Relaxed structures from a DFT study of hexafluorobutadiene adsorbed on 4H-SiC(0001), with one OH on each top Si atom

They can include metastable forms and reference structures, such as a clean host or a free molecule. Learned potentials proposed many of the starting structures, and made any amorphous part.

A slab (C52F6H24O12Si48), relaxed in r2SCAN+rVV10 with the first 36 atoms held:
142
Lattice="10.6518 0 0 -5.3259 9.2248 0 0 0 32" pbc="T T F"
H 0 0 5
H 5.326 0 5
H 2.663 1.538 5
H 7.989 1.538 5
H 0 3.075 5
H 5.326 3.075 5
H -2.663 4.613 5
H 2.663 4.613 5
H 0 6.15 5
H 5.326 6.15 5
H -2.663 7.688 5
H 2.663 7.688 5
C 0 0 6.098
C 5.326 0 6.098
C 2.663 1.537 6.098
C 7.989 1.537 6.098
C 0 3.075 6.098
C 5.326 3.075 6.098
C -2.663 4.612 6.098
C 2.663 4.612 6.098
C 0 6.15 6.098
C 5.326 6.15 6.098
C -2.663 7.687 6.098
C 2.663 7.687 6.098
Si 3.551 0 6.729
Si 8.877 0 6.729
Si 0.888 1.537 6.729
Si 6.213 1.537 6.729
Si -1.775 3.075 6.729
Si 3.551 3.075 6.729
Si 0.888 4.612 6.729
Si 6.213 4.612 6.729
Si -1.775 6.15 6.729
Si 3.551 6.15 6.729
Si -4.438 7.687 6.729
Si 0.888 7.687 6.729
C 3.551 0.001 8.617
C 8.877 0.001 8.617
C 0.888 1.536 8.617
C 6.214 1.536 8.617
C -1.775 3.076 8.617
C 3.551 3.076 8.617
C 0.888 4.611 8.617
C 6.214 4.611 8.617
C -1.775 6.151 8.617
C 3.551 6.151 8.617
C -4.438 7.686 8.617
C 0.888 7.686 8.617
Si 2.663 1.539 9.246
Si 7.989 1.54 9.245
Si 0 3.073 9.246
Si 5.326 3.073 9.246
Si -2.663 4.614 9.246
Si 2.663 4.614 9.245
Si 0 6.148 9.245
Si 5.326 6.148 9.246
Si -2.663 7.689 9.246
Si 2.664 7.689 9.245
Si -5.326 9.223 9.246
Si 0 9.223 9.245
C 2.664 1.541 11.129
C 7.99 1.543 11.128
C 0 3.07 11.129
C 5.327 3.07 11.129
C -2.663 4.617 11.13
C 2.664 4.616 11.129
C 0 6.145 11.128
C 5.327 6.145 11.129
C -2.663 7.691 11.13
C 2.664 7.692 11.128
C 0 9.22 11.128
C 5.327 9.22 11.13
Si 1.776 0.006 11.765
Si 7.102 0.007 11.761
Si 4.439 1.531 11.763
Si 9.765 1.53 11.764
Si 1.775 3.08 11.763
Si 7.102 3.082 11.764
Si -0.887 4.606 11.764
Si 4.439 4.606 11.763
Si -3.55 6.156 11.765
Si 1.775 6.156 11.761
Si -0.887 7.681 11.764
Si 4.439 7.681 11.765
C 1.781 0.016 13.656
C 7.107 0.018 13.65
C 4.445 1.52 13.654
C 9.77 1.52 13.656
C 1.781 3.089 13.654
C 7.107 3.093 13.657
C -0.881 4.596 13.656
C 4.444 4.595 13.655
C -3.546 6.167 13.657
C 1.781 6.167 13.651
C -0.882 7.671 13.656
C 4.444 7.669 13.658
Si 2.677 1.556 14.264
Si 8.001 1.557 14.264
Si 0.012 3.055 14.264
Si 5.338 3.055 14.265
Si -2.65 4.633 14.267
Si 2.674 4.631 14.256
Si 0.014 6.131 14.263
Si 5.337 6.128 14.268
Si -2.65 7.707 14.266
Si 2.674 7.708 14.258
Si -5.313 9.205 14.267
Si 0.013 9.206 14.262
O 2.799 1.626 15.91
O 8.106 1.631 15.913
O 0.105 2.978 15.914
O 5.439 2.986 15.914
O -2.541 4.708 15.915
O 2.758 4.711 15.905
O 0.125 6.059 15.913
O 5.438 6.052 15.917
O -2.541 7.778 15.914
O 2.748 7.801 15.908
O -5.202 9.13 15.916
O 0.131 9.133 15.91
H 2.006 1.968 16.349
H 7.311 1.999 16.329
H -0.699 2.612 16.316
H 4.642 2.621 16.33
H 1.954 5.102 16.288
H 7.314 5.07 16.333
H 4.664 5.644 16.334
H -0.682 5.728 16.337
H -3.338 8.137 16.333
H 1.954 8.22 16.28
H -0.661 8.769 16.336
H 4.656 8.77 16.341
F 1.814 2.844 18.479
F 1.84 7.958 18.623
C 0.922 3.783 18.687
C 2.748 7.016 18.697
F 3.968 7.5 18.685
F -0.295 3.302 18.778
F 3.548 4.877 18.826
C 1.194 5.086 18.819
C 2.492 5.707 18.783
F 0.15 5.912 19.003

A slab (C52F6H24O12Si48), relaxed in r2SCAN+rVV10 with the first 36 atoms held:
142
Lattice="10.6518 0 0 -5.3259 9.2248 0 0 0 32" pbc="T T F"
H 0 0 5
H 5.326 0 5
H 2.663 1.538 5
H 7.989 1.538 5
H 0 3.075 5
H 5.326 3.075 5
H -2.663 4.613 5
H 2.663 4.613 5
H 0 6.15 5
H 5.326 6.15 5
H -2.663 7.688 5
H 2.663 7.688 5
C 0 0 6.098
C 5.326 0 6.098
C 2.663 1.537 6.098
C 7.989 1.537 6.098
C 0 3.075 6.098
C 5.326 3.075 6.098
C -2.663 4.612 6.098
C 2.663 4.612 6.098
C 0 6.15 6.098
C 5.326 6.15 6.098
C -2.663 7.687 6.098
C 2.663 7.687 6.098
Si 3.551 0 6.729
Si 8.877 0 6.729
Si 0.888 1.537 6.729
Si 6.213 1.537 6.729
Si -1.775 3.075 6.729
Si 3.551 3.075 6.729
Si 0.888 4.612 6.729
Si 6.213 4.612 6.729
Si -1.775 6.15 6.729
Si 3.551 6.15 6.729
Si -4.438 7.687 6.729
Si 0.888 7.687 6.729
C 3.551 0.001 8.617
C 8.877 0.001 8.617
C 0.888 1.536 8.617
C 6.213 1.536 8.617
C -1.775 3.076 8.617
C 3.551 3.076 8.617
C 0.888 4.611 8.617
C 6.213 4.611 8.617
C -1.775 6.151 8.617
C 3.551 6.151 8.617
C -4.438 7.686 8.617
C 0.888 7.686 8.617
Si 2.663 1.539 9.246
Si 7.989 1.539 9.246
Si 0 3.073 9.246
Si 5.326 3.073 9.246
Si -2.663 4.614 9.246
Si 2.663 4.614 9.246
Si 0 6.148 9.246
Si 5.326 6.148 9.246
Si -2.663 7.689 9.246
Si 2.663 7.689 9.246
Si -5.326 9.223 9.246
Si 0 9.223 9.246
C 2.663 1.542 11.13
C 7.989 1.542 11.129
C 0 3.07 11.129
C 5.326 3.071 11.13
C -2.663 4.617 11.129
C 2.663 4.617 11.13
C 0 6.146 11.129
C 5.326 6.145 11.13
C -2.663 7.691 11.129
C 2.663 7.692 11.129
C 0 9.221 11.13
C 5.326 9.22 11.129
Si 1.775 0.006 11.764
Si 7.101 0.007 11.764
Si 4.439 1.531 11.766
Si 9.765 1.531 11.764
Si 1.775 3.081 11.764
Si 7.102 3.082 11.764
Si -0.888 4.606 11.763
Si 4.438 4.606 11.765
Si -3.551 6.156 11.765
Si 1.775 6.157 11.762
Si -0.888 7.681 11.764
Si 4.439 7.681 11.764
C 1.781 0.016 13.654
C 7.107 0.018 13.655
C 4.444 1.521 13.659
C 9.77 1.521 13.656
C 1.78 3.091 13.655
C 7.108 3.092 13.654
C -0.882 4.596 13.654
C 4.443 4.596 13.657
C -3.546 6.166 13.658
C 1.781 6.168 13.654
C -0.882 7.671 13.656
C 4.445 7.671 13.656
Si 2.675 1.556 14.266
Si 8.002 1.558 14.265
Si 0.012 3.056 14.267
Si 5.34 3.056 14.265
Si -2.65 4.631 14.265
Si 2.673 4.631 14.259
Si 0.011 6.131 14.261
Si 5.337 6.131 14.267
Si -2.651 7.707 14.267
Si 2.676 7.708 14.261
Si -5.313 9.206 14.265
Si 0.013 9.206 14.266
O 2.776 1.621 15.912
O 8.106 1.634 15.913
O 0.111 2.982 15.917
O 5.469 2.995 15.909
O -2.54 4.706 15.913
O 2.755 4.716 15.91
O 0.114 6.048 15.909
O 5.432 6.059 15.918
O -2.546 7.781 15.914
O 2.777 7.792 15.911
O -5.206 9.134 15.914
O 0.127 9.128 15.914
H 1.964 1.939 16.336
H 7.309 2.005 16.325
H -0.69 2.612 16.323
H 1.945 5.091 16.292
H 7.311 5.054 16.335
H -0.688 5.687 16.32
H 4.638 5.675 16.323
H -3.343 8.145 16.33
H 1.977 8.168 16.312
H -0.676 8.784 16.335
H 4.645 8.782 16.332
H 4.676 2.681 16.371
F 1.82 6.473 18.26
F 3.945 3.012 18.369
F 1.387 2.347 18.805
C 3.028 6.399 18.764
C 3.093 3.931 18.871
F 3.543 7.578 18.998
C 1.842 3.537 19.114
C 3.639 5.248 19.053
F 4.89 5.305 19.549
F 0.924 4.293 19.664

A slab (C52F6H24O12Si48), relaxed in r2SCAN+rVV10 with the first 36 atoms held:
142
Lattice="10.6518 0 0 -5.3259 9.2248 0 0 0 32" pbc="T T F"
H 0 0 5
H 5.326 0 5
H 2.663 1.538 5
H 7.989 1.538 5
H 0 3.075 5
H 5.326 3.075 5
H -2.663 4.613 5
H 2.663 4.613 5
H 0 6.15 5
H 5.326 6.15 5
H -2.663 7.688 5
H 2.663 7.688 5
C 0 0 6.098
C 5.326 0 6.098
C 2.663 1.537 6.098
C 7.989 1.537 6.098
C 0 3.075 6.098
C 5.326 3.075 6.098
C -2.663 4.612 6.098
C 2.663 4.612 6.098
C 0 6.15 6.098
C 5.326 6.15 6.098
C -2.663 7.687 6.098
C 2.663 7.687 6.098
Si 3.551 0 6.729
Si 8.877 0 6.729
Si 0.888 1.537 6.729
Si 6.213 1.537 6.729
Si -1.775 3.075 6.729
Si 3.551 3.075 6.729
Si 0.888 4.612 6.729
Si 6.213 4.612 6.729
Si -1.775 6.15 6.729
Si 3.551 6.15 6.729
Si -4.438 7.687 6.729
Si 0.888 7.687 6.729
C 3.551 0.001 8.617
C 8.877 0.001 8.617
C 0.888 1.536 8.617
C 6.214 1.536 8.617
C -1.775 3.076 8.617
C 3.551 3.076 8.617
C 0.888 4.611 8.617
C 6.214 4.611 8.617
C -1.775 6.151 8.617
C 3.551 6.151 8.617
C -4.438 7.686 8.617
C 0.888 7.686 8.617
Si 2.663 1.539 9.246
Si 7.989 1.539 9.246
Si 0 3.073 9.246
Si 5.326 3.074 9.246
Si -2.663 4.614 9.246
Si 2.663 4.614 9.246
Si 0 6.148 9.246
Si 5.326 6.148 9.246
Si -2.663 7.689 9.245
Si 2.663 7.689 9.247
Si -5.326 9.223 9.246
Si 0 9.223 9.246
C 2.663 1.542 11.129
C 7.989 1.542 11.129
C 0 3.07 11.129
C 5.326 3.071 11.129
C -2.663 4.617 11.129
C 2.664 4.617 11.13
C 0.001 6.145 11.129
C 5.325 6.146 11.13
C -2.663 7.692 11.128
C 2.663 7.692 11.13
C 0 9.22 11.129
C 5.326 9.22 11.13
Si 1.775 0.006 11.764
Si 7.102 0.006 11.764
Si 4.438 1.531 11.763
Si 9.765 1.531 11.764
Si 1.776 3.082 11.764
Si 7.101 3.082 11.762
Si -0.887 4.606 11.764
Si 4.439 4.606 11.765
Si -3.551 6.157 11.762
Si 1.776 6.156 11.766
Si -0.888 7.68 11.762
Si 4.438 7.681 11.766
C 1.78 0.017 13.656
C 7.107 0.017 13.657
C 4.444 1.521 13.654
C 9.771 1.52 13.655
C 1.782 3.092 13.655
C 7.106 3.092 13.653
C -0.882 4.595 13.657
C 4.445 4.595 13.658
C -3.545 6.168 13.652
C 1.781 6.166 13.658
C -0.882 7.669 13.653
C 4.444 7.67 13.659
Si 2.676 1.558 14.265
Si 8.002 1.559 14.259
Si 0.014 3.055 14.266
Si 5.338 3.054 14.266
Si -2.652 4.633 14.259
Si 2.676 4.631 14.267
Si 0.012 6.13 14.266
Si 5.339 6.13 14.265
Si -2.651 7.707 14.262
Si 2.675 7.707 14.269
Si -5.314 9.206 14.268
Si 0.011 9.205 14.26
O 2.782 1.632 15.912
O 8.098 1.649 15.907
O 0.127 2.984 15.913
O 5.446 2.97 15.915
O -2.573 4.727 15.91
O 2.787 4.703 15.914
O 0.119 6.06 15.915
O 5.461 6.053 15.914
O -2.542 7.779 15.912
O 2.784 7.78 15.917
O -5.207 9.137 15.916
O 0.096 9.12 15.909
H 1.985 1.997 16.328
H 7.29 2.021 16.299
H -0.66 2.617 16.344
H 4.638 2.631 16.335
H 1.988 5.056 16.337
H 7.293 5.161 16.282
H -0.681 5.708 16.336
H 4.673 5.686 16.343
H 1.976 8.1 16.345
H -3.335 8.151 16.33
H -0.707 8.736 16.299
H 4.645 8.788 16.34
F 4.713 1.115 18.491
F -1.417 3.475 18.496
C 5.959 0.743 18.654
C 7.99 3.843 18.678
F -2.79 5.148 18.744
F 0.761 8.662 18.694
C 6.999 1.572 18.784
C 6.951 3.012 18.794
F 8.216 1.019 18.911
F 5.734 3.561 18.936

A slab (C52F6H24O12Si48), relaxed in r2SCAN+rVV10 with the first 36 atoms held:
142
Lattice="10.6518 0 0 -5.3259 9.2248 0 0 0 32" pbc="T T F"
H 0 0 5
H 5.326 0 5
H 2.663 1.538 5
H 7.989 1.538 5
H 0 3.075 5
H 5.326 3.075 5
H -2.663 4.613 5
H 2.663 4.613 5
H 0 6.15 5
H 5.326 6.15 5
H -2.663 7.688 5
H 2.663 7.688 5
C 0 0 6.098
C 5.326 0 6.098
C 2.663 1.537 6.098
C 7.989 1.537 6.098
C 0 3.075 6.098
C 5.326 3.075 6.098
C -2.663 4.612 6.098
C 2.663 4.612 6.098
C 0 6.15 6.098
C 5.326 6.15 6.098
C -2.663 7.687 6.098
C 2.663 7.687 6.098
Si 3.551 0 6.729
Si 8.877 0 6.729
Si 0.888 1.537 6.729
Si 6.213 1.537 6.729
Si -1.775 3.075 6.729
Si 3.551 3.075 6.729
Si 0.888 4.612 6.729
Si 6.213 4.612 6.729
Si -1.775 6.15 6.729
Si 3.551 6.15 6.729
Si -4.438 7.687 6.729
Si 0.888 7.687 6.729
C 3.551 0.001 8.617
C 8.877 0.001 8.617
C 0.888 1.536 8.617
C 6.214 1.536 8.617
C -1.775 3.076 8.617
C 3.551 3.076 8.617
C 0.888 4.611 8.617
C 6.214 4.611 8.617
C -1.775 6.151 8.617
C 3.551 6.151 8.617
C -4.438 7.686 8.617
C 0.888 7.686 8.617
Si 2.663 1.539 9.245
Si 7.989 1.539 9.246
Si 0 3.073 9.246
Si 5.326 3.074 9.246
Si -2.663 4.614 9.246
Si 2.663 4.614 9.246
Si 0 6.148 9.246
Si 5.326 6.148 9.246
Si -2.663 7.689 9.245
Si 2.663 7.689 9.246
Si -5.326 9.223 9.246
Si 0 9.223 9.246
C 2.663 1.542 11.128
C 7.989 1.542 11.13
C 0 3.07 11.13
C 5.327 3.071 11.129
C -2.663 4.617 11.13
C 2.663 4.617 11.129
C 0 6.145 11.129
C 5.326 6.145 11.129
C -2.663 7.691 11.128
C 2.663 7.691 11.129
C 0.001 9.22 11.13
C 5.326 9.221 11.128
Si 1.775 0.006 11.762
Si 7.102 0.006 11.765
Si 4.439 1.532 11.763
Si 9.764 1.531 11.765
Si 1.775 3.082 11.763
Si 7.102 3.081 11.765
Si -0.888 4.606 11.765
Si 4.438 4.606 11.765
Si -3.55 6.156 11.764
Si 1.776 6.156 11.765
Si -0.888 7.681 11.763
Si 4.439 7.681 11.763
C 1.781 0.016 13.653
C 7.108 0.016 13.658
C 4.444 1.522 13.653
C 9.77 1.52 13.658
C 1.781 3.092 13.654
C 7.107 3.091 13.657
C -0.882 4.595 13.658
C 4.444 4.596 13.657
C -3.545 6.166 13.656
C 1.78 6.166 13.656
C -0.883 7.671 13.654
C 4.445 7.671 13.653
Si 2.674 1.556 14.259
Si 8.001 1.556 14.268
Si 0.013 3.055 14.265
Si 5.338 3.055 14.266
Si -2.651 4.632 14.267
Si 2.675 4.631 14.266
Si 0.012 6.131 14.265
Si 5.338 6.131 14.265
Si -2.651 7.707 14.263
Si 2.678 7.705 14.265
Si -5.313 9.204 14.265
Si 0.012 9.207 14.26
O 2.764 1.629 15.909
O 8.098 1.636 15.917
O 0.121 2.978 15.914
O 5.445 2.977 15.915
O -2.548 4.71 15.915
O 2.776 4.7 15.915
O 0.121 6.065 15.913
O 5.448 6.057 15.913
O -2.548 7.785 15.913
O 2.814 7.764 15.909
O -5.209 9.126 15.913
O 0.094 9.134 15.908
H 1.963 2.007 16.308
H 7.3 2.015 16.317
H -0.678 2.616 16.329
H 4.645 2.623 16.334
H 1.977 5.061 16.33
H 7.308 5.08 16.327
H -0.678 5.721 16.342
H 4.643 5.712 16.33
H -3.357 8.128 16.325
H -0.699 8.727 16.293
H 4.646 8.753 16.323
H 2.01 8.031 16.379
F 1.204 7.718 18.353
F 4.041 1.65 18.49
F 2.296 0.351 18.57
C 3.6 0.423 18.629
C -0.933 8.6 18.864
F -1.503 7.382 18.962
C 0.494 8.652 19.023
C 6.501 0.313 19.749
F 7.808 0.379 19.776
F 5.944 1.233 20.498
